Relaxed surfaces of CdHg2 (I4/mmm)

Miller indices refer to the conventional cell with roughly a = 4.0 Å, c = 8.7 Å. A slab's termination, or an adsorbate's site, needn't be the most stable one. Unless it was free, the lattice is the bulk crystal's, which may come from another functional.

A (110) slab (5 Cd and 10 Hg atoms), relaxed in r2SCAN:
15
Lattice="5.1743 0 0 -1.9545 4.791 0 0 0 25.925" pbc="T T F"
Hg 2.807 1.591 7.182
Hg 0.413 3.2 7.182
Cd 0 0 7.348
Hg 3.978 0.804 10.138
Cd 1.61 2.396 10.115
Hg -0.758 3.987 10.138
Cd 0 0 12.962
Hg 2.799 1.596 12.962
Hg 0.421 3.195 12.962
Hg 3.978 0.804 15.787
Cd 1.61 2.396 15.81
Hg -0.758 3.987 15.787
Cd 0 0 18.577
Hg 2.807 1.591 18.743
Hg 0.413 3.2 18.743

A (112) slab (7 Cd and 14 Hg atoms), relaxed in r2SCAN with the first 9 atoms held:
21
Lattice="5.1743 0 0 0 5.7725 0 0 0 30.3552" pbc="T T F"
Hg 4.327 0 11.981
Cd 0.345 2.886 12.782
Hg 1.536 0 13.583
Hg 2.717 2.886 14.377
Cd 3.909 0 15.178
Hg 5.101 2.886 15.979
Hg 1.107 0 16.772
Cd 2.299 2.886 17.573
Hg 3.491 0 18.374
Hg 2.78 0.968 7.518
Hg 0.181 5.05 7.853
Cd 2.813 3.722 8.286
Hg 0.195 2.195 9.399
Cd 1.822 5.665 10.499
Hg 2.936 2.852 11.199
Hg 4.889 2.879 19.162
Cd 0.824 0.021 19.857
Hg 2.46 3.488 20.964
Cd 5.024 1.957 22.064
Hg 2.485 0.622 22.49
Hg 5.063 4.706 22.863

A (310) slab (20 Cd and 40 Hg atoms), relaxed in r2SCAN with the first 18 atoms held:
60
Lattice="8.5892 0 0 0 12.9077 0 0 0 27.2877" pbc="T T F"
Hg 1.436 3.872 12.353
Cd 4.295 3.872 12.353
Hg 7.153 3.872 12.353
Cd 0 10.326 12.353
Hg 2.858 10.326 12.353
Hg 5.731 10.326 12.353
Hg 1.436 0 13.644
Cd 4.295 0 13.644
Hg 7.153 0 13.644
Cd 0 6.454 13.644
Hg 2.858 6.454 13.644
Hg 5.731 6.454 13.644
Cd 0 2.582 14.935
Hg 2.858 2.582 14.935
Hg 5.731 2.582 14.935
Hg 1.436 9.035 14.935
Cd 4.295 9.035 14.935
Hg 7.153 9.035 14.935
Hg 2.852 0.076 7.234
Hg 5.737 0.076 7.234
Cd 0 0.232 7.462
Hg 2.852 9.049 8.43
Hg 5.738 9.049 8.43
Hg 1.454 2.791 8.457
Hg 7.135 2.791 8.457
Cd 0 9.158 8.641
Cd 4.295 2.69 8.65
Hg 2.857 5.307 9.693
Hg 5.733 5.307 9.693
Cd 4.295 11.646 9.817
Hg 1.45 11.67 9.838
Hg 7.139 11.67 9.838
Cd 0 5.181 9.895
Cd 0 1.322 11.103
Hg 2.849 1.328 11.089
Hg 5.74 1.328 11.089
Hg 1.443 7.742 11.084
Hg 7.147 7.742 11.084
Cd 4.295 7.751 11.085
Hg 1.445 5.126 16.199
Cd 4.295 5.132 16.185
Hg 7.144 5.126 16.199
Cd 0 11.611 16.203
Hg 2.852 11.619 16.204
Hg 5.737 11.619 16.204
Cd 4.295 1.273 17.393
Hg 2.844 7.692 17.449
Hg 5.745 7.692 17.449
Cd 0 7.716 17.47
Hg 1.438 1.147 17.595
Hg 7.151 1.147 17.595
Cd 0 3.763 18.637
Cd 4.295 10.204 18.647
Hg 2.84 3.663 18.831
Hg 5.749 3.663 18.831
Hg 1.443 10.313 18.857
Hg 7.146 10.313 18.857
Cd 4.295 6.222 19.826
Hg 1.443 6.378 20.053
Hg 7.147 6.378 20.053
